Relaxed surfaces of C16H12N2ClF (P-1)

Miller indices refer to the conventional cell with roughly a = 7.4 Å, b = 8.9 Å, c = 11.5 Å, alpha = 68.7°, beta = 74.5°, gamma = 75.4°. A slab's termination, or an adsorbate's site, needn't be the most stable one. Unless it was free, the lattice is the bulk crystal's, which may come from another functional.

A (001) slab (32 C, 2 Cl, 2 F, 24 H and 4 N atoms), relaxed in r2SCAN:
64
Lattice="7.2668 0 0 2.1614 8.6054 0 0 0 24.7107" pbc="T T F"
F 6.785 1.944 6.734
H 4.67 3.444 6.826
C 6.687 3.099 7.433
C 5.505 3.81 7.409
C 5.407 4.993 8.134
H 4.475 5.542 8.107
H 1.423 2.954 8.163
C 7.779 3.537 8.163
H 4.882 7.605 8.564
C 7.682 4.718 8.882
C 6.497 5.477 8.876
Cl 0.298 0.022 9.124
H 8.533 5.076 9.449
N 6.44 6.658 9.578
C 5.284 7.503 9.576
H 3.312 3.498 9.651
H 5.592 8.509 9.872
H 5.566 2.592 10.053
H 7.269 6.965 10.071
C 2.843 7.496 10.396
C 3.457 2.795 10.461
C 4.181 7.037 10.508
C 4.75 2.285 10.696
H 1.405 2.808 11.073
N 1.845 7.136 11.15
C 2.4 2.414 11.25
C 4.418 6.144 11.522
H 5.415 5.735 11.635
C 4.972 1.392 11.717
H 5.946 0.954 11.886
C 2.086 6.258 12.164
C 2.601 1.511 12.315
C 3.39 5.737 12.396
C 3.905 0.99 12.546
H 7.311 6.293 12.824
C 8.286 5.855 12.994
H 0.576 1.512 13.075
C 1.573 1.103 13.189
C 3.591 4.833 13.461
N 4.146 0.112 13.561
H 4.585 4.439 13.638
C 8.508 4.962 14.014
C 1.81 0.21 14.203
C 2.534 4.453 14.25
C 5.309 8.357 14.314
H 5.989 0.282 14.639
H 7.692 4.655 14.658
H 2.56 7.343 14.838
N 6.818 0.589 15.132
H 2.679 3.749 15.06
C 2.868 8.349 15.134
H 4.725 2.171 15.262
Cl 5.693 7.226 15.587
C 6.761 1.77 15.834
C 5.576 2.529 15.829
H 3.27 8.248 16.146
C 5.479 3.71 16.547
H 4.568 4.294 16.548
H 1.516 1.706 16.604
C 0.584 2.254 16.577
C 7.752 3.437 17.302
C 6.571 4.148 17.277
H 1.321 3.803 17.885
F 6.473 5.303 17.976

A (001) slab with H2O added as an adsorbate (32 C, 2 Cl, 2 F, 26 H, 4 N and 1 O atoms), relaxed in r2SCAN with the first 46 atoms held:
67
Lattice="7.2668 0 0 2.1614 8.6054 0 0 0 24.7107" pbc="T T F"
F 6.785 1.944 5.484
H 4.67 3.444 5.576
C 6.687 3.099 6.183
C 5.505 3.81 6.159
H 1.423 2.954 6.913
C 7.779 3.537 6.913
C 5.407 4.993 6.884
H 4.475 5.542 6.857
H 4.882 7.605 7.314
C 7.682 4.718 7.632
C 6.497 5.477 7.626
Cl 0.298 0.022 7.874
H 8.533 5.076 8.199
N 6.44 6.658 8.328
C 5.284 7.503 8.326
H 3.312 3.498 8.401
H 5.592 8.509 8.622
H 5.566 2.592 8.803
H 7.269 6.965 8.821
C 2.843 7.496 9.146
C 3.457 2.795 9.211
C 4.181 7.037 9.258
C 4.75 2.285 9.446
H 1.405 2.808 9.823
N 1.845 7.136 9.9
C 2.4 2.414 10
C 4.418 6.144 10.272
H 5.415 5.735 10.385
C 4.972 1.392 10.467
H 5.946 0.954 10.636
C 2.086 6.258 10.914
C 2.601 1.511 11.065
C 3.39 5.737 11.146
C 3.905 0.99 11.296
H 7.311 6.293 11.574
C 8.286 5.855 11.744
H 0.576 1.512 11.825
C 1.573 1.103 11.939
C 3.591 4.833 12.211
N 4.146 0.112 12.311
H 4.585 4.439 12.388
C 8.508 4.962 12.764
C 1.81 0.21 12.953
C 2.534 4.453 13
C 5.309 8.357 13.064
H 5.989 0.282 13.389
H 7.694 4.659 13.412
H 2.59 7.315 13.597
H 2.679 3.754 13.814
C 2.882 8.327 13.89
N 6.799 0.529 13.951
H 4.713 2.121 14.045
Cl 5.693 7.215 14.329
C 6.749 1.733 14.627
C 5.561 2.485 14.615
H 3.299 8.213 14.893
C 5.449 3.662 15.337
H 4.533 4.238 15.342
H 1.505 1.682 15.392
C 0.571 2.227 15.363
H 8.385 7.64 15.65
C 7.729 3.408 16.089
C 6.537 4.098 16.07
O 8.751 6.949 16.214
H 7.983 6.554 16.637
H 1.296 3.782 16.67
F 6.416 5.244 16.794

A (001) slab (32 C, 2 Cl, 2 F, 24 H and 4 N atoms), relaxed in HSE06+D4 with the first 46 atoms held:
64
Lattice="7.2668 0 0 2.1614 8.6054 0 0 0 24.7107" pbc="T T F"
F 6.785 1.944 5.484
H 4.67 3.444 5.576
C 6.687 3.099 6.183
C 5.505 3.81 6.159
H 1.423 2.954 6.913
C 7.779 3.537 6.913
C 5.407 4.993 6.884
H 4.475 5.542 6.857
H 4.882 7.605 7.314
C 7.682 4.718 7.632
C 6.497 5.477 7.626
Cl 0.298 0.022 7.874
H 8.533 5.076 8.199
N 6.44 6.658 8.328
C 5.284 7.503 8.326
H 3.312 3.498 8.401
H 5.592 8.509 8.622
H 5.566 2.592 8.803
H 7.269 6.965 8.821
C 2.843 7.496 9.146
C 3.457 2.795 9.211
C 4.181 7.037 9.258
C 4.75 2.285 9.446
H 1.405 2.808 9.823
N 1.845 7.136 9.9
C 2.4 2.414 10
C 4.418 6.144 10.272
H 5.415 5.735 10.385
C 4.972 1.392 10.467
H 5.946 0.954 10.636
C 2.086 6.258 10.914
C 2.601 1.511 11.065
C 3.39 5.737 11.146
C 3.905 0.99 11.296
H 7.311 6.293 11.574
C 8.286 5.855 11.744
H 0.576 1.512 11.825
C 1.573 1.103 11.939
C 3.591 4.833 12.211
N 4.146 0.112 12.311
H 4.585 4.439 12.388
C 8.508 4.962 12.764
C 1.81 0.21 12.953
C 2.534 4.453 13
C 5.309 8.357 13.064
H 5.989 0.282 13.389
H 7.692 4.654 13.405
H 2.553 7.346 13.56
H 2.68 3.75 13.81
N 6.826 0.592 13.862
C 2.864 8.347 13.868
H 4.762 2.206 13.967
Cl 5.689 7.238 14.329
C 5.614 2.55 14.539
C 6.781 1.771 14.556
H 3.258 8.231 14.882
C 5.533 3.732 15.249
H 4.631 4.329 15.237
H 1.525 1.675 15.339
C 0.603 2.239 15.301
C 7.788 3.423 16.018
C 6.623 4.156 15.985
H 1.36 3.775 16.604
F 6.543 5.306 16.675

A (001) slab with H2O added as an adsorbate (32 C, 2 Cl, 2 F, 26 H, 4 N and 1 O atoms), relaxed in HSE06+D4 with the first 46 atoms held:
67
Lattice="7.2668 0 0 2.1614 8.6054 0 0 0 24.7107" pbc="T T F"
F 6.785 1.944 5.484
H 4.67 3.444 5.576
C 6.687 3.099 6.183
C 5.505 3.81 6.159
H 1.423 2.954 6.913
C 7.779 3.537 6.913
C 5.407 4.993 6.884
H 4.475 5.542 6.857
H 4.882 7.605 7.314
C 7.682 4.718 7.632
C 6.497 5.477 7.626
Cl 0.298 0.022 7.874
H 8.533 5.076 8.199
N 6.44 6.658 8.328
C 5.284 7.503 8.326
H 3.312 3.498 8.401
H 5.592 8.509 8.622
H 5.566 2.592 8.803
H 7.269 6.965 8.821
C 2.843 7.496 9.146
C 3.457 2.795 9.211
C 4.181 7.037 9.258
C 4.75 2.285 9.446
H 1.405 2.808 9.823
N 1.845 7.136 9.9
C 2.4 2.414 10
C 4.418 6.144 10.272
H 5.415 5.735 10.385
C 4.972 1.392 10.467
H 5.946 0.954 10.636
C 2.086 6.258 10.914
C 2.601 1.511 11.065
C 3.39 5.737 11.146
C 3.905 0.99 11.296
H 7.311 6.293 11.574
C 8.286 5.855 11.744
H 0.576 1.512 11.825
C 1.573 1.103 11.939
C 3.591 4.833 12.211
N 4.146 0.112 12.311
H 4.585 4.439 12.388
C 8.508 4.962 12.764
C 1.81 0.21 12.953
C 2.534 4.453 13
C 5.309 8.357 13.064
H 5.989 0.282 13.389
H 7.694 4.658 13.409
H 2.589 7.32 13.576
H 2.68 3.754 13.812
N 6.806 0.532 13.935
C 2.881 8.327 13.878
H 4.731 2.13 14.016
Cl 5.688 7.219 14.313
C 6.757 1.73 14.608
C 5.577 2.485 14.592
H 3.293 8.2 14.881
C 0.573 2.219 15.346
C 5.466 3.655 15.318
H 4.55 4.232 15.321
H 1.506 1.673 15.375
H 8.384 7.675 15.668
C 7.732 3.393 16.076
C 6.546 4.089 16.06
O 8.737 6.971 16.219
H 7.968 6.581 16.641
H 1.301 3.765 16.654
F 6.426 5.221 16.785
